Relaxed structures from a DFT study of SiMe3Cl adsorbed on bare monoclinic HfO2(-111)

They can include metastable forms and reference structures, such as a clean host or a free molecule. Learned potentials proposed many of the starting structures, and made any amorphous part.

A slab (C3ClH9Hf36O72Si), relaxed in r2SCAN+rVV10 with the first 36 atoms held:
122
Lattice="11.8704 0 0 -4.9449 11.0328 0 0 0 30" pbc="T T F"
O 7.925 3.174 5
O 2.319 6.852 5
O -3.286 10.529 5
O 10.59 0.415 5.448
O 4.985 4.093 5.448
O -0.62 7.771 5.448
O 4.385 0.5 5.553
O -1.22 4.177 5.553
O 5.045 7.855 5.553
O 8.164 0.628 5.949
Hf 9.442 2.306 5.904
O 2.559 4.306 5.949
Hf 3.837 5.984 5.904
O -3.046 7.983 5.949
Hf -1.768 9.662 5.904
O 1.771 1.988 6.135
O 8.036 5.665 6.135
O 2.431 9.343 6.135
Hf 3.791 2.556 6.16
Hf -1.815 6.234 6.16
Hf 4.451 9.911 6.16
Hf 6.25 0.095 6.445
Hf 0.579 0.316 6.425
Hf 0.645 3.773 6.445
Hf 6.844 3.994 6.425
Hf 6.91 7.45 6.445
Hf 1.239 7.671 6.425
O 5.826 2.099 6.943
O 0.221 5.776 6.943
O 6.486 9.454 6.943
O -0.571 2.208 7.154
O 5.695 5.886 7.154
O 0.089 9.564 7.154
O 8.513 3.061 7.492
O 2.908 6.738 7.492
O -2.697 10.416 7.492
O 3.737 2.903 8.13
O -1.866 6.576 8.129
O 4.397 10.248 8.13
O 6.639 0.18 8.495
O 1.034 3.864 8.498
O 7.296 7.537 8.496
O 0.225 0.264 8.732
O 6.49 3.942 8.733
O 0.886 7.617 8.737
Hf 5.485 2.025 9.027
Hf -0.115 5.702 9.039
Hf 6.145 9.377 9.031
O 4.212 0.431 9.177
O -1.39 4.106 9.188
O 4.869 7.786 9.195
Hf -0.286 2.241 9.271
Hf 5.979 5.921 9.274
Hf 0.373 9.596 9.272
Hf 8.541 3.54 9.498
Hf 2.93 7.208 9.508
Hf -2.67 10.902 9.495
O 9.645 1.668 9.577
O 4.042 5.35 9.588
O -1.562 9.028 9.592
Hf 8.372 0.079 9.738
Hf -2.836 7.431 9.741
Hf 2.761 3.762 9.751
O 1.762 1.845 10.037
O 8.028 5.516 10.041
O 2.424 9.189 10.047
O 7.221 1.919 10.274
O 1.617 5.599 10.297
O -3.988 9.277 10.273
O 4.508 2.872 10.638
O -1.111 6.539 10.64
O 5.177 10.237 10.644
O -0.257 2.723 11.28
O 6.031 6.438 11.273
O 0.422 10.128 11.269
O 8.84 3.567 11.61
O 3.222 7.255 11.646
O -2.385 10.944 11.609
O 8.037 0.006 11.828
O 2.413 3.686 11.841
O -3.17 7.366 11.838
Hf 1.416 1.796 12.348
Hf 7.619 2.007 12.323
Hf 7.682 5.465 12.34
Hf 2.076 9.139 12.327
Hf -3.603 9.376 12.317
Hf 2.014 5.691 12.376
O 0.845 7.492 12.515
O 0.219 0.125 12.631
Hf 4.48 3.223 12.6
O 6.499 3.792 12.604
Hf -1.147 6.903 12.612
Hf 5.126 10.585 12.612
O 0.085 5.163 12.835
O 6.363 8.842 12.85
O 5.721 1.473 12.871
Hf -1.187 3.478 12.862
Hf 5.092 7.156 12.866
Hf -0.529 10.844 12.853
O 3.974 5.231 13.11
O 9.475 1.606 13.231
O -1.746 8.997 13.207
O 3.276 1.683 13.325
O -2.342 5.349 13.327
O 3.929 9.059 13.327
O 0.33 2.612 13.778
O 6.606 6.281 13.774
O 0.965 9.92 13.777
H -0.45 8.04 14.836
H -0.776 6.282 15.21
Cl 2.437 6.318 15.227
C -0.552 7.275 15.615
H 1.752 9.504 15.976
H -1.397 7.57 16.242
Si 1.048 7.241 16.549
C 1.713 8.926 16.904
H 2.712 8.878 17.342
H 1.059 9.449 17.607
H 0.677 5.113 17.741
C 1.003 6.115 18.023
H 1.986 6.036 18.49
H 0.304 6.502 18.769

A slab (C3ClH9Hf36O72Si), relaxed in r2SCAN+rVV10 with the first 36 atoms held:
122
Lattice="11.8704 0 0 -4.9449 11.0328 0 0 0 30" pbc="T T F"
O 7.925 3.174 5
O 2.319 6.852 5
O -3.286 10.529 5
O 10.59 0.415 5.448
O 4.985 4.093 5.448
O -0.62 7.771 5.448
O 4.385 0.5 5.553
O -1.22 4.177 5.553
O 5.045 7.855 5.553
O 8.164 0.628 5.949
Hf 9.442 2.306 5.904
O 2.559 4.306 5.949
Hf 3.837 5.984 5.904
O -3.046 7.983 5.949
Hf -1.768 9.662 5.904
O 1.771 1.988 6.135
O 8.036 5.665 6.135
O 2.431 9.343 6.135
Hf 3.791 2.556 6.16
Hf -1.815 6.234 6.16
Hf 4.451 9.911 6.16
Hf 6.25 0.095 6.445
Hf 0.579 0.316 6.425
Hf 0.645 3.773 6.445
Hf 6.844 3.994 6.425
Hf 6.91 7.45 6.445
Hf 1.239 7.671 6.425
O 5.826 2.099 6.943
O 0.221 5.776 6.943
O 6.486 9.454 6.943
O -0.571 2.208 7.154
O 5.695 5.886 7.154
O 0.089 9.564 7.154
O 8.513 3.061 7.492
O 2.908 6.738 7.492
O -2.697 10.416 7.492
O 3.735 2.898 8.134
O -1.87 6.565 8.127
O 4.396 10.242 8.131
O 6.636 0.179 8.497
O 1.034 3.857 8.499
O 7.293 7.536 8.494
O 0.227 0.262 8.733
O 6.491 3.94 8.732
O 0.886 7.615 8.732
Hf 5.481 2.026 9.032
Hf -0.111 5.699 9.037
Hf 6.144 9.375 9.032
O 4.216 0.43 9.2
O -1.385 4.106 9.214
O 4.871 7.784 9.207
Hf -0.285 2.235 9.273
Hf 5.979 5.916 9.271
Hf 0.372 9.592 9.272
Hf 8.541 3.534 9.496
Hf 2.928 7.204 9.508
Hf -2.672 10.897 9.499
O 9.638 1.665 9.563
O 4.044 5.347 9.582
O -1.571 9.031 9.568
Hf 8.37 0.074 9.739
Hf -2.839 7.436 9.733
Hf 2.763 3.76 9.759
O 1.767 1.843 10.048
O 8.033 5.511 10.039
O 2.42 9.185 10.046
O 7.22 1.917 10.276
O 1.62 5.595 10.292
O -3.992 9.273 10.278
O 4.514 2.882 10.648
O -1.095 6.586 10.621
O 5.181 10.243 10.646
O -0.279 2.655 11.286
O 6.029 6.416 11.272
O 0.394 10.061 11.285
O 8.827 3.564 11.619
O 3.203 7.243 11.642
O -2.392 10.925 11.617
O -3.173 7.356 11.828
O 3.082 11.028 11.825
O 2.425 3.679 11.858
Hf 7.608 1.995 12.326
Hf 7.688 5.454 12.336
Hf 2.064 9.13 12.344
Hf -3.6 9.361 12.329
Hf 1.407 1.779 12.353
Hf 2.008 5.679 12.393
Hf 4.474 3.212 12.619
O 6.495 3.784 12.634
Hf -1.147 6.888 12.592
O 0.863 7.46 12.649
Hf 5.123 10.579 12.614
O 0.222 0.108 12.668
O 0.039 5.127 12.677
O 5.699 1.465 12.841
O 6.36 8.829 12.845
Hf -1.195 3.467 12.854
Hf 5.09 7.15 12.853
Hf -0.534 10.816 12.873
O 3.961 5.272 13.15
O 9.461 1.586 13.232
O -1.744 8.965 13.23
O 3.265 1.666 13.335
O -2.343 5.361 13.342
O 3.927 9.044 13.321
O 0.325 2.619 13.776
O 6.61 6.269 13.772
O 0.987 9.95 13.779
H 5.31 4.193 15.041
Cl 1.691 5.397 15.189
H 3.903 3.076 15.312
H 3.826 7.635 15.402
C 4.537 3.861 15.742
H 5.39 6.819 15.704
C 4.37 6.965 16.076
Si 3.516 5.324 16.289
H 5.041 3.413 16.603
H 4.432 7.491 17.031
C 2.909 5.076 18.027
H 2.364 4.136 18.125
H 2.25 5.888 18.337
H 3.759 5.048 18.716

A slab (C3ClH9Hf36O72Si), relaxed in r2SCAN+rVV10 with the first 36 atoms held:
122
Lattice="11.8704 0 0 -4.9449 11.0328 0 0 0 30" pbc="T T F"
O 7.925 3.174 5
O 2.319 6.852 5
O -3.286 10.529 5
O 10.59 0.415 5.448
O 4.985 4.093 5.448
O -0.62 7.771 5.448
O 4.385 0.5 5.553
O -1.22 4.177 5.553
O 5.045 7.855 5.553
O 8.164 0.628 5.949
Hf 9.442 2.306 5.904
O 2.559 4.306 5.949
Hf 3.837 5.984 5.904
O -3.046 7.983 5.949
Hf -1.768 9.662 5.904
O 1.771 1.988 6.135
O 8.036 5.665 6.135
O 2.431 9.343 6.135
Hf 3.791 2.556 6.16
Hf -1.815 6.234 6.16
Hf 4.451 9.911 6.16
Hf 6.25 0.095 6.445
Hf 0.579 0.316 6.425
Hf 0.645 3.773 6.445
Hf 6.844 3.994 6.425
Hf 6.91 7.45 6.445
Hf 1.239 7.671 6.425
O 5.826 2.099 6.943
O 0.221 5.776 6.943
O 6.486 9.454 6.943
O -0.571 2.208 7.154
O 5.695 5.886 7.154
O 0.089 9.564 7.154
O 8.513 3.061 7.492
O 2.908 6.738 7.492
O -2.697 10.416 7.492
O 3.737 2.89 8.131
O -1.867 6.574 8.129
O 4.395 10.249 8.134
O 6.64 0.18 8.498
O 1.032 3.858 8.496
O 7.293 7.538 8.498
O 0.225 0.264 8.734
O 6.49 3.939 8.734
O 0.887 7.619 8.734
Hf 5.489 2.02 9.031
Hf -0.119 5.7 9.031
Hf 6.138 9.386 9.044
O 4.215 0.431 9.193
O -1.392 4.11 9.188
O 4.873 7.784 9.203
Hf -0.288 2.24 9.273
Hf 5.978 5.918 9.273
Hf 0.375 9.597 9.271
Hf 8.539 3.542 9.496
Hf 2.934 7.213 9.499
Hf -2.67 10.894 9.499
O 9.643 1.676 9.581
O 4.035 5.345 9.572
O -1.563 9.025 9.576
Hf 2.767 3.752 9.74
Hf -2.839 7.434 9.736
Hf 8.385 0.075 9.758
O 1.761 1.837 10.044
O 8.025 5.521 10.034
O 2.42 9.192 10.051
O 7.222 1.917 10.279
O 1.613 5.593 10.278
O -3.984 9.274 10.272
O 4.517 2.881 10.646
O -1.091 6.557 10.645
O 5.172 10.241 10.66
O -0.257 2.74 11.277
O 5.995 6.374 11.286
O 0.4 10.084 11.279
O 8.813 3.589 11.612
O 3.216 7.24 11.618
O -2.376 10.922 11.618
O 2.428 3.679 11.831
O -3.18 7.357 11.827
O 8.036 0.007 11.853
Hf 1.406 1.784 12.34
Hf 7.603 2.017 12.325
Hf 7.676 5.462 12.341
Hf 2 5.679 12.327
Hf 2.071 9.134 12.326
Hf -3.608 9.361 12.32
O 0.217 0.114 12.584
Hf 4.46 3.22 12.615
O 6.477 3.794 12.646
Hf -1.144 6.902 12.612
O 0.875 7.47 12.628
Hf 5.119 10.581 12.675
O 5.693 1.474 12.847
O 6.348 8.815 12.799
Hf -1.195 3.475 12.866
O 0.092 5.157 12.852
Hf 5.075 7.145 12.873
Hf -0.531 10.827 12.867
O 9.458 1.644 13.213
O 3.86 5.276 13.234
O -1.741 8.955 13.227
O 3.263 1.682 13.328
O -2.338 5.365 13.329
O 3.907 9.022 13.321
O 0.319 2.592 13.769
O 6.603 6.283 13.778
O 0.99 9.948 13.773
H 3.76 7.614 15.422
Cl 5.801 10.714 15.42
H 2.39 10.237 15.583
H 5.516 7.493 15.759
C 4.544 7.8 16.159
C 2.84 10.362 16.572
Si 4.513 9.585 16.683
H 7.829 0.394 16.81
H 4.339 7.16 17.022
H 2.169 9.887 17.295
H 6.306 9.374 18.372
C 5.297 9.791 18.355
H 5.36 10.844 18.634
H 4.706 9.273 19.115

A slab (C3ClH9Hf36O72Si), relaxed in r2SCAN+rVV10 with the first 36 atoms held:
122
Lattice="11.8704 0 0 -4.9449 11.0328 0 0 0 30" pbc="T T F"
O 7.925 3.174 5
O 2.319 6.852 5
O -3.286 10.529 5
O 10.59 0.415 5.448
O 4.985 4.093 5.448
O -0.62 7.771 5.448
O 4.385 0.5 5.553
O -1.22 4.177 5.553
O 5.045 7.855 5.553
O 8.164 0.628 5.949
Hf 9.442 2.306 5.904
O 2.559 4.306 5.949
Hf 3.837 5.984 5.904
O -3.046 7.983 5.949
Hf -1.768 9.662 5.904
O 1.771 1.988 6.135
O 8.036 5.665 6.135
O 2.431 9.343 6.135
Hf 3.791 2.556 6.16
Hf -1.815 6.234 6.16
Hf 4.451 9.911 6.16
Hf 6.25 0.095 6.445
Hf 0.579 0.316 6.425
Hf 0.645 3.773 6.445
Hf 6.844 3.994 6.425
Hf 6.91 7.45 6.445
Hf 1.239 7.671 6.425
O 5.826 2.099 6.943
O 0.221 5.776 6.943
O 6.486 9.454 6.943
O -0.571 2.208 7.154
O 5.695 5.886 7.154
O 0.089 9.564 7.154
O 8.513 3.061 7.492
O 2.908 6.738 7.492
O -2.697 10.416 7.492
O 3.736 2.889 8.13
O -1.868 6.569 8.131
O 4.396 10.251 8.134
O 6.639 0.181 8.499
O 1.03 3.858 8.495
O 7.295 7.537 8.497
O 0.225 0.261 8.734
O 6.49 3.938 8.733
O 0.887 7.617 8.734
Hf 5.489 2.022 9.034
Hf -0.12 5.699 9.033
Hf 6.143 9.381 9.036
O 4.217 0.429 9.206
O -1.394 4.108 9.196
O 4.875 7.785 9.2
Hf -0.286 2.238 9.27
Hf 5.978 5.917 9.273
Hf 0.374 9.593 9.274
Hf 8.537 3.537 9.5
Hf 2.933 7.215 9.499
Hf -2.67 10.891 9.5
O 9.645 1.671 9.582
O 4.035 5.349 9.57
O -1.569 9.023 9.569
Hf 2.766 3.755 9.739
Hf -2.84 7.431 9.741
Hf 8.375 0.077 9.755
O 1.766 1.835 10.041
O 8.025 5.516 10.038
O 2.424 9.195 10.047
O 7.223 1.917 10.286
O 1.613 5.593 10.278
O -3.989 9.271 10.278
O 4.515 2.898 10.635
O -1.088 6.562 10.647
O 5.174 10.236 10.653
O -0.241 2.742 11.269
O 6 6.385 11.285
O 0.387 10.04 11.285
O 8.808 3.578 11.622
O 3.213 7.242 11.614
O -2.382 10.922 11.62
O 2.429 3.679 11.832
O -3.181 7.353 11.83
O 8.029 0 11.852
Hf 1.412 1.783 12.342
Hf 7.606 2.007 12.346
Hf 7.672 5.459 12.348
Hf 2.004 5.683 12.331
Hf 2.068 9.132 12.345
Hf -3.603 9.355 12.329
O 0.222 0.112 12.611
Hf 4.458 3.215 12.607
Hf -1.143 6.899 12.618
Hf 5.129 10.571 12.635
O 6.477 3.785 12.659
O 0.878 7.467 12.653
O 5.667 1.461 12.755
Hf -1.188 3.477 12.847
O 0.093 5.152 12.838
O 6.358 8.824 12.84
Hf 5.072 7.141 12.873
Hf -0.534 10.824 12.864
O 9.518 1.614 13.161
O 3.865 5.282 13.227
O -1.741 8.949 13.227
O 3.261 1.684 13.335
O -2.338 5.359 13.326
O 3.92 9.015 13.321
O 0.315 2.589 13.771
O 6.593 6.277 13.777
O 0.998 9.977 13.776
H 10.944 0.519 14.939
H 7.263 0.764 14.862
H 7.691 2.533 14.901
H 4.761 10.226 15.202
C 7.571 1.611 15.487
C 10.288 0.007 15.654
H -1.294 3.204 15.919
H 6.744 1.802 16.175
Si 9.149 1.264 16.441
H 5.985 10.575 16.406
C 10.065 2.836 16.814
H 9.397 3.615 17.184
H -1.033 2.663 17.566
Cl 8.531 0.427 18.239

A slab (C3ClH9Hf36O72Si), relaxed in r2SCAN+rVV10 with the first 36 atoms held:
122
Lattice="11.8704 0 0 -4.9449 11.0328 0 0 0 30" pbc="T T F"
O 7.925 3.174 5
O 2.319 6.852 5
O -3.286 10.529 5
O 10.59 0.415 5.448
O 4.985 4.093 5.448
O -0.62 7.771 5.448
O 4.385 0.5 5.553
O -1.22 4.177 5.553
O 5.045 7.855 5.553
O 8.164 0.628 5.949
Hf 9.442 2.306 5.904
O 2.559 4.306 5.949
Hf 3.837 5.984 5.904
O -3.046 7.983 5.949
Hf -1.768 9.662 5.904
O 1.771 1.988 6.135
O 8.036 5.665 6.135
O 2.431 9.343 6.135
Hf 3.791 2.556 6.16
Hf -1.815 6.234 6.16
Hf 4.451 9.911 6.16
Hf 6.25 0.095 6.445
Hf 0.579 0.316 6.425
Hf 0.645 3.773 6.445
Hf 6.844 3.994 6.425
Hf 6.91 7.45 6.445
Hf 1.239 7.671 6.425
O 5.826 2.099 6.943
O 0.221 5.776 6.943
O 6.486 9.454 6.943
O -0.571 2.208 7.154
O 5.695 5.886 7.154
O 0.089 9.564 7.154
O 8.513 3.061 7.492
O 2.908 6.738 7.492
O -2.697 10.416 7.492
O 3.732 2.897 8.131
O -1.862 6.586 8.127
O 4.395 10.246 8.128
O 6.639 0.175 8.497
O 1.037 3.861 8.499
O 7.297 7.541 8.497
O 0.226 0.265 8.726
O 6.491 3.948 8.738
O 0.888 7.625 8.735
Hf 5.487 2.03 9.019
Hf -0.105 5.7 9.041
Hf 6.144 9.375 9.029
O 4.216 0.426 9.188
O -1.39 4.109 9.167
O 4.87 7.785 9.194
Hf -0.285 2.247 9.269
Hf 5.979 5.932 9.299
Hf 0.368 9.599 9.283
Hf 8.541 3.552 9.499
Hf 2.929 7.187 9.494
Hf -2.675 10.901 9.487
O 9.647 1.675 9.576
O 4.045 5.347 9.577
O -1.558 9.027 9.602
Hf 8.379 0.096 9.727
Hf -2.838 7.427 9.736
Hf 2.754 3.773 9.764
O 1.757 1.839 10.043
O 8.027 5.524 10.046
O 2.428 9.183 10.057
O 7.224 1.925 10.269
O 1.627 5.608 10.289
O -3.987 9.284 10.275
O 4.507 2.861 10.626
O -1.128 6.515 10.63
O 5.181 10.247 10.63
O -0.26 2.763 11.271
O 6.032 6.452 11.303
O 0.442 10.129 11.307
O 8.852 3.569 11.605
O 3.244 7.278 11.627
O -2.351 10.928 11.6
O 8.033 0.003 11.811
O 2.393 3.693 11.845
O -3.158 7.376 11.84
Hf 2.163 9.072 12.234
Hf 1.402 1.826 12.337
Hf 7.634 1.998 12.321
Hf -3.612 9.362 12.322
Hf 7.671 5.473 12.352
Hf 2.058 5.709 12.44
O 0.828 7.53 12.379
O 0.24 0.133 12.582
Hf 4.511 3.199 12.575
O 6.528 3.761 12.621
Hf -1.127 6.913 12.588
Hf 5.149 10.612 12.593
Hf -0.609 10.867 12.809
O 5.743 1.411 12.898
Hf -1.185 3.516 12.862
O 0.111 5.197 12.865
O 4.096 5.157 12.925
O 6.377 8.849 12.886
Hf 5.062 7.137 12.951
O 9.486 1.607 13.219
O -1.723 9.014 13.223
O 3.273 1.667 13.283
O -2.33 5.365 13.314
O 3.952 9.114 13.276
O 0.323 2.619 13.768
O 6.618 6.278 13.8
O 0.983 9.841 13.852
Cl 2.738 6.769 14.704
H 0.203 7.228 15.23
H -1.47 10.991 15.418
Si 0.703 9.656 15.484
H -1.247 8.156 15.714
H 4.864 1.004 15.754
C 4.45 0.007 15.919
C -0.17 8.043 15.856
H 3.041 9.184 16.111
H 2.686 10.914 16.201
C 2.29 9.916 16.409
H 0.003 7.728 16.888
H -0.733 10.961 16.984
H 2.139 9.834 17.487

A slab (C3ClH9Hf36O72Si), relaxed in r2SCAN+rVV10 with the first 36 atoms held:
122
Lattice="11.8704 0 0 -4.9449 11.0328 0 0 0 30" pbc="T T F"
O 7.925 3.174 5
O 2.319 6.852 5
O -3.286 10.529 5
O 10.59 0.415 5.448
O 4.985 4.093 5.448
O -0.62 7.771 5.448
O 4.385 0.5 5.553
O -1.22 4.177 5.553
O 5.045 7.855 5.553
O 8.164 0.628 5.949
Hf 9.442 2.306 5.904
O 2.559 4.306 5.949
Hf 3.837 5.984 5.904
O -3.046 7.983 5.949
Hf -1.768 9.662 5.904
O 1.771 1.988 6.135
O 8.036 5.665 6.135
O 2.431 9.343 6.135
Hf 3.791 2.556 6.16
Hf -1.815 6.234 6.16
Hf 4.451 9.911 6.16
Hf 6.25 0.095 6.445
Hf 0.579 0.316 6.425
Hf 0.645 3.773 6.445
Hf 6.844 3.994 6.425
Hf 6.91 7.45 6.445
Hf 1.239 7.671 6.425
O 5.826 2.099 6.943
O 0.221 5.776 6.943
O 6.486 9.454 6.943
O -0.571 2.208 7.154
O 5.695 5.886 7.154
O 0.089 9.564 7.154
O 8.513 3.061 7.492
O 2.908 6.738 7.492
O -2.697 10.416 7.492
O 3.732 2.905 8.133
O -1.865 6.581 8.121
O 4.402 10.26 8.13
O 6.642 0.185 8.497
O 1.036 3.849 8.5
O 7.295 7.543 8.493
O 0.236 0.275 8.727
O 6.487 3.945 8.733
O 0.885 7.622 8.74
Hf 5.482 2.03 9.025
Hf -0.099 5.7 9.039
Hf 6.143 9.378 9.029
O 4.213 0.428 9.163
O -1.387 4.101 9.183
O 4.868 7.792 9.188
Hf -0.297 2.247 9.273
Hf 5.976 5.936 9.289
Hf 0.386 9.599 9.284
Hf 8.533 3.547 9.486
Hf 2.921 7.209 9.519
Hf -2.66 10.885 9.474
O 9.644 1.677 9.578
O 4.05 5.352 9.584
O -1.552 9.026 9.611
Hf 8.371 0.081 9.743
Hf -2.842 7.427 9.725
Hf 2.765 3.795 9.759
O 8.015 5.52 10.038
O 2.439 9.197 10.046
O 1.767 1.836 10.058
O 7.224 1.93 10.28
O 1.624 5.596 10.277
O -3.982 9.29 10.268
O 4.498 2.862 10.636
O -1.155 6.49 10.613
O 5.199 10.26 10.636
O -0.241 2.722 11.316
O 6.024 6.48 11.288
O 0.458 10.187 11.264
O 8.885 3.568 11.594
O 3.249 7.249 11.636
O -2.37 10.958 11.598
O 8.062 0.024 11.837
O -3.166 7.383 11.821
O 2.4 3.688 11.857
Hf 1.519 1.739 12.217
Hf 7.632 2.007 12.329
Hf 7.65 5.51 12.344
O 0.796 7.52 12.258
Hf 2.094 9.119 12.347
Hf -3.593 9.371 12.317
Hf 2.041 5.721 12.45
O 0.26 0.164 12.643
Hf 4.507 3.223 12.592
O 6.53 3.795 12.553
Hf -1.13 6.928 12.559
Hf 5.162 10.603 12.598
Hf -1.258 3.543 12.81
O 5.752 1.483 12.924
O 0.088 5.167 12.859
Hf 5.045 7.163 12.918
O 6.392 8.862 12.859
Hf -0.486 10.829 12.871
O 4.071 5.179 13.014
O 9.513 1.664 13.248
O -1.722 8.984 13.196
O 3.272 1.669 13.319
O -2.345 5.362 13.284
O 3.983 9.1 13.275
O 0.399 2.608 13.834
O 6.608 6.301 13.787
O 0.984 9.902 13.77
Cl 2.423 6.82 14.697
Si 0.391 2.513 15.494
H 0.854 0.077 15.618
H 10.982 0.397 15.648
H 9.867 3.248 15.618
H -0.899 4.643 15.709
H 2.209 4.158 15.832
H 2.824 2.496 15.853
C 0.084 0.747 16.008
C -1.042 3.601 16.012
C 2.001 3.14 16.172
H 0.082 0.645 17.096
H -1.155 3.604 17.099
H 1.988 3.153 17.265

A slab (C3ClH9Hf36O72Si), relaxed in r2SCAN+rVV10 with the first 36 atoms held:
122
Lattice="11.8704 0 0 -4.9449 11.0328 0 0 0 30" pbc="T T F"
O 7.925 3.174 5
O 2.319 6.852 5
O -3.286 10.529 5
O 10.59 0.415 5.448
O 4.985 4.093 5.448
O -0.62 7.771 5.448
O 4.385 0.5 5.553
O -1.22 4.177 5.553
O 5.045 7.855 5.553
O 8.164 0.628 5.949
Hf 9.442 2.306 5.904
O 2.559 4.306 5.949
Hf 3.837 5.984 5.904
O -3.046 7.983 5.949
Hf -1.768 9.662 5.904
O 1.771 1.988 6.135
O 8.036 5.665 6.135
O 2.431 9.343 6.135
Hf 3.791 2.556 6.16
Hf -1.815 6.234 6.16
Hf 4.451 9.911 6.16
Hf 6.25 0.095 6.445
Hf 0.579 0.316 6.425
Hf 0.645 3.773 6.445
Hf 6.844 3.994 6.425
Hf 6.91 7.45 6.445
Hf 1.239 7.671 6.425
O 5.826 2.099 6.943
O 0.221 5.776 6.943
O 6.486 9.454 6.943
O -0.571 2.208 7.154
O 5.695 5.886 7.154
O 0.089 9.564 7.154
O 8.513 3.061 7.492
O 2.908 6.738 7.492
O -2.697 10.416 7.492
O 3.737 2.914 8.134
O -1.867 6.586 8.118
O 4.4 10.251 8.132
O 6.643 0.185 8.496
O 1.037 3.853 8.497
O 7.293 7.536 8.496
O 0.235 0.273 8.732
O 6.495 3.95 8.731
O 0.88 7.621 8.733
Hf 5.479 2.032 9.027
Hf -0.102 5.697 9.038
Hf 6.145 9.38 9.029
O 4.21 0.435 9.159
O -1.39 4.101 9.161
O 4.873 7.786 9.213
Hf -0.281 2.246 9.272
Hf 5.966 5.933 9.285
Hf 0.386 9.602 9.283
Hf 8.549 3.525 9.471
Hf 2.91 7.203 9.509
Hf -2.665 10.913 9.499
O 9.646 1.671 9.581
O 4.05 5.354 9.586
O -1.55 9.032 9.614
Hf 8.367 0.074 9.745
Hf -2.83 7.452 9.712
Hf 2.757 3.782 9.77
O 8.02 5.512 10.043
O 2.435 9.189 10.041
O 1.772 1.854 10.058
O 7.227 1.928 10.276
O 1.625 5.599 10.273
O -3.985 9.287 10.268
O 4.516 2.882 10.643
O -1.173 6.485 10.603
O 5.193 10.249 10.64
O -0.244 2.752 11.276
O 6.047 6.436 11.327
O 0.457 10.216 11.254
O 8.854 3.598 11.592
O 3.276 7.237 11.636
O -2.372 10.943 11.61
O 8.046 0.014 11.832
O -3.173 7.367 11.814
O 2.431 3.726 11.873
Hf 7.776 5.409 12.207
O 0.792 7.541 12.175
Hf 1.44 1.808 12.343
Hf 7.632 2.009 12.325
Hf -3.593 9.369 12.315
Hf 2.061 9.141 12.352
Hf 2.026 5.73 12.459
Hf -1.126 6.942 12.549
O 0.241 0.128 12.627
Hf 4.507 3.237 12.602
O 6.542 3.821 12.608
Hf 5.153 10.603 12.6
O 0.082 5.213 12.833
O 5.751 1.498 12.907
Hf -1.153 3.504 12.868
Hf 4.999 7.177 12.854
O 6.389 8.815 12.888
Hf -0.516 10.861 12.85
O 4.096 5.224 13.093
O 9.498 1.63 13.208
O -1.724 8.974 13.185
O 3.293 1.692 13.312
O -2.352 5.365 13.309
O 3.974 9.073 13.258
O 0.352 2.631 13.77
O 0.956 9.917 13.761
O 6.706 6.283 13.852
Cl 2.254 6.853 14.681
H 8.099 4.009 15.494
Si 6.987 6.225 15.493
H -3.443 8.257 15.546
H -2.465 6.784 15.558
H 6.355 3.839 15.752
C 8.488 7.238 15.935
C 7.231 4.446 15.996
H 5.255 7.96 15.961
H 4.582 6.339 16.141
C 5.476 6.945 16.309
H 8.582 7.315 17.021
H 7.403 4.359 17.072
H 5.624 7.016 17.39
